Relaxed surfaces of La2ZnO4 (I4/mmm)

Miller indices refer to the conventional cell with roughly a = 4.0 Å, c = 12.5 Å. A slab's termination, or an adsorbate's site, needn't be the most stable one. Unless it was free, the lattice is the bulk crystal's, which may come from another functional.

A (103) slab (16 La, 32 O and 8 Zn atoms), relaxed in r2SCAN with the first 22 atoms held:
56
Lattice="8.1198 0 0 -2.03 8.7042 0 0 0 27.243" pbc="T T F"
La 0 8.601 12.011
La 4.06 8.601 12.011
O 0 5.864 12.171
Zn 2.03 5.864 12.171
O 4.06 5.864 12.171
Zn 6.09 5.864 12.171
La 0 3.126 12.331
La 4.06 3.126 12.331
O 0 0.801 12.896
O 4.06 0.801 12.896
O 2.03 4.443 13.622
O 6.09 4.443 13.622
O 0 8.085 14.347
O 4.06 8.085 14.347
La 0 5.761 14.912
La 4.06 5.761 14.912
O 0 3.023 15.072
Zn 2.03 3.023 15.072
O 4.06 3.023 15.072
Zn 6.09 3.023 15.072
La 0 0.285 15.232
La 4.06 0.285 15.232
O -0.011 1.594 8.351
O 2.013 5.17 8.58
O 6.105 5.164 8.611
La 1.894 2.745 9.134
La 6.226 2.812 9.126
Zn 8 0.022 9.28
O 2.307 0.095 9.28
O 3.882 8.68 9.288
La 4.035 5.876 9.424
La 0.015 6.024 9.425
Zn 2.071 8.589 9.353
O 4.055 3.581 9.929
O 0.006 3.798 10.076
O 6.115 7.394 10.66
O 2.03 7.21 10.848
O 6.107 2.247 11.415
O 2.01 2.257 11.439
O 2.012 6.64 15.828
O 6.109 6.63 15.804
O 6.09 1.677 16.395
O 2.005 1.493 16.583
O -0.006 5.089 17.167
O 4.065 5.306 17.314
La -0.015 2.863 17.818
La 4.085 3.01 17.819
Zn 6.049 0.298 17.89
O 7.843 0.087 17.963
Zn 2.15 0.161 17.963
O 4.237 0.207 17.955
La 1.894 6.075 18.117
La 6.226 6.142 18.109
O 2.015 3.722 18.632
O 6.106 3.717 18.663
O 0.011 7.293 18.892

A (103) slab (8 La, 16 O and 4 Zn atoms), relaxed in r2SCAN with the first 12 atoms held:
28
Lattice="4.0599 0 0 -2.03 8.7042 0 0 0 26.5178" pbc="T T F"
O 2.03 2.222 11.446
La 0 8.601 12.011
O 0 5.864 12.171
Zn 2.03 5.864 12.171
La 0 3.126 12.331
O 0 0.801 12.896
O 2.03 4.443 13.622
O 0 8.085 14.347
La 0 5.761 14.912
O 0 3.023 15.072
Zn 2.03 3.023 15.072
La 0 0.285 15.232
O 0 1.547 8.512
O 2.03 5.104 8.532
La 2.03 2.708 9.089
La 0 5.904 9.324
Zn 2.03 8.637 9.382
O 0 8.469 9.46
O 0 3.797 10.162
O 2.03 7.293 10.828
O 2.03 6.611 15.876
O 2.03 1.635 16.542
O 0 5.301 17.355
La 0 2.966 17.778
Zn 2.03 0.25 17.974
O 0 0.022 18.113
La 2.03 6.13 18.088
O 2.03 3.773 18.622

A (001) slab (12 La, 24 O and 6 Zn atoms), relaxed in r2SCAN with the first 24 atoms held:
42
Lattice="5.7416 0 0 0 5.7416 0 0 0 34.2971" pbc="T T F"
La 0 0 12.195
La 2.871 2.871 12.195
Zn 2.871 0 14.039
O 1.435 1.435 14.039
O 4.306 1.435 14.039
Zn 0 2.871 14.039
O 1.435 4.306 14.039
O 4.306 4.306 14.039
La 0 0 15.883
La 2.871 2.871 15.883
O 1.435 1.435 17.149
O 4.306 1.435 17.149
O 1.435 4.306 17.149
O 4.306 4.306 17.149
La 2.871 0 18.414
La 0 2.871 18.414
Zn 0 0 20.258
O 1.435 1.435 20.258
O 4.306 1.435 20.258
Zn 2.871 2.871 20.258
O 1.435 4.306 20.258
O 4.306 4.306 20.258
La 2.871 0 22.102
La 0 2.871 22.102
Zn 2.871 2.871 7.836
O 4.084 1.658 8.161
O 1.658 4.083 8.161
La 2.871 0 9.652
La 0 2.871 9.652
O 1.436 1.436 10.786
O 4.305 4.305 10.786
O 4.314 1.428 11.051
O 1.428 4.314 11.051
O 4.314 1.443 23.246
O 1.428 4.299 23.246
O 1.436 1.434 23.511
O 4.305 4.307 23.511
La 0 0 24.646
La 2.871 2.871 24.646
O 4.084 1.213 26.136
O 1.658 4.529 26.136
Zn 2.871 0 26.461

A (101) slab (16 La, 32 O and 8 Zn atoms), relaxed in r2SCAN with the first 24 atoms held:
56
Lattice="6.8497 0 0 2.4064 7.7551 0 0 0 31.078" pbc="T T F"
O 2.222 1.436 12.644
O 3.425 5.314 12.644
La 3.972 3.018 13.037
La 5.175 6.896 13.037
O 5.045 0.56 13.609
O 6.248 4.438 13.609
La 7.321 1.979 14.181
La 8.524 5.857 14.181
O 2.222 3.562 14.574
O 3.425 7.439 14.574
Zn 4.443 0.747 15.539
O 5.045 2.685 15.539
Zn 5.646 4.624 15.539
O 6.248 6.563 15.539
O 1.018 1.809 16.504
O 2.222 5.687 16.504
La 2.769 3.392 16.897
La 3.972 7.269 16.897
O 3.842 0.933 17.469
O 5.045 4.811 17.469
La 6.118 2.353 18.041
La 7.321 6.23 18.041
O 6.665 0.057 18.434
O 7.868 3.935 18.434
Zn 9.202 7.746 7.945
O 8.546 6.164 8.235
O 0.507 1.611 8.255
O 4.744 4.872 8.733
O 3.989 0.927 9.058
La 5.424 2.753 9.174
La 6.387 6.369 9.217
O 7.496 4.054 10.099
La 1.964 1.627 10.199
La 2.928 5.341 10.193
O 3.622 3.187 10.747
O 4.518 7.071 10.675
O 6.295 2.09 11.55
O 7.487 6.405 11.528
Zn 5.596 0.403 11.715
Zn 6.876 4.171 11.809
Zn 3.212 1.198 19.268
Zn 4.493 4.97 19.362
O 3.794 3.282 19.53
O 5.011 6.722 19.548
O 6.467 2.183 20.331
O 7.978 6.054 20.404
La 0.312 0.03 20.885
La 1.276 3.742 20.878
O 2.592 1.319 20.978
La 4.665 2.616 21.903
La 6.109 6.753 21.862
O 6.101 4.441 22.02
O 5.344 0.496 22.345
O 2.732 3.758 22.824
O 3.949 6.96 22.843
Zn 3.293 5.378 23.133

A (105) slab (20 La, 40 O and 10 Zn atoms), relaxed in r2SCAN with the first 26 atoms held:
70
Lattice="8.1198 0 0 -2.03 11.9035 0 0 0 26.2455" pbc="T T F"
O 2.03 11.797 11.532
O 6.09 11.797 11.532
La 0 2.286 11.55
La 4.06 2.286 11.55
O 0 4.98 12.062
Zn 2.03 4.98 12.062
O 4.06 4.98 12.062
Zn 6.09 4.98 12.062
La 0 7.674 12.574
La 4.06 7.674 12.574
O 0 10.066 12.592
O 4.06 10.066 12.592
O 2.03 3.249 13.123
O 6.09 3.249 13.123
O 2.03 8.335 13.653
O 6.09 8.335 13.653
La 2.03 10.728 13.672
La 6.09 10.728 13.672
O 0 1.518 14.183
Zn 2.03 1.518 14.183
O 4.06 1.518 14.183
Zn 6.09 1.518 14.183
La 0 4.213 14.695
La 4.06 4.213 14.695
O 0 6.605 14.714
O 4.06 6.605 14.714
O 0.017 1.732 7.274
Zn 0.003 0.092 7.881
La 1.911 3.008 8.415
La 6.217 2.967 8.385
O 6.116 5.261 8.365
O 2.009 5.273 8.489
O 6.061 10.535 8.843
O 4.082 3.417 9.317
O 2.034 10.183 9.336
O -0.025 3.57 9.531
La 4.125 5.83 9.49
La -0.06 5.959 9.526
Zn 6.058 8.643 9.605
O 4.246 8.326 9.92
Zn 2.122 8.453 9.904
O -0.248 8.4 9.957
O 2.021 1.693 10.332
O 6.1 1.662 10.32
La 0.066 11.015 10.443
La 3.997 11.056 10.447
O 2.025 6.846 10.992
O 6.075 6.556 11.07
O 0.015 11.846 15.176
O 4.065 11.556 15.253
La 2.093 7.346 15.798
La 6.024 7.387 15.802
O 2.02 4.836 15.926
O 6.098 4.806 15.913
Zn 3.968 9.949 16.342
O 6.338 10.002 16.29
O 1.844 10.076 16.326
Zn 0.032 9.76 16.641
La 0.06 0.539 16.72
O 0.025 2.928 16.715
La 3.995 0.668 16.755
O 4.038 3.081 16.929
O 4.056 8.219 16.91
O 0.029 7.866 17.402
O 6.111 1.226 17.757
La 6.209 3.49 17.831
O 2.004 1.237 17.881
La 1.903 3.532 17.86
Zn -0.003 6.407 18.365
O -0.017 4.767 18.972
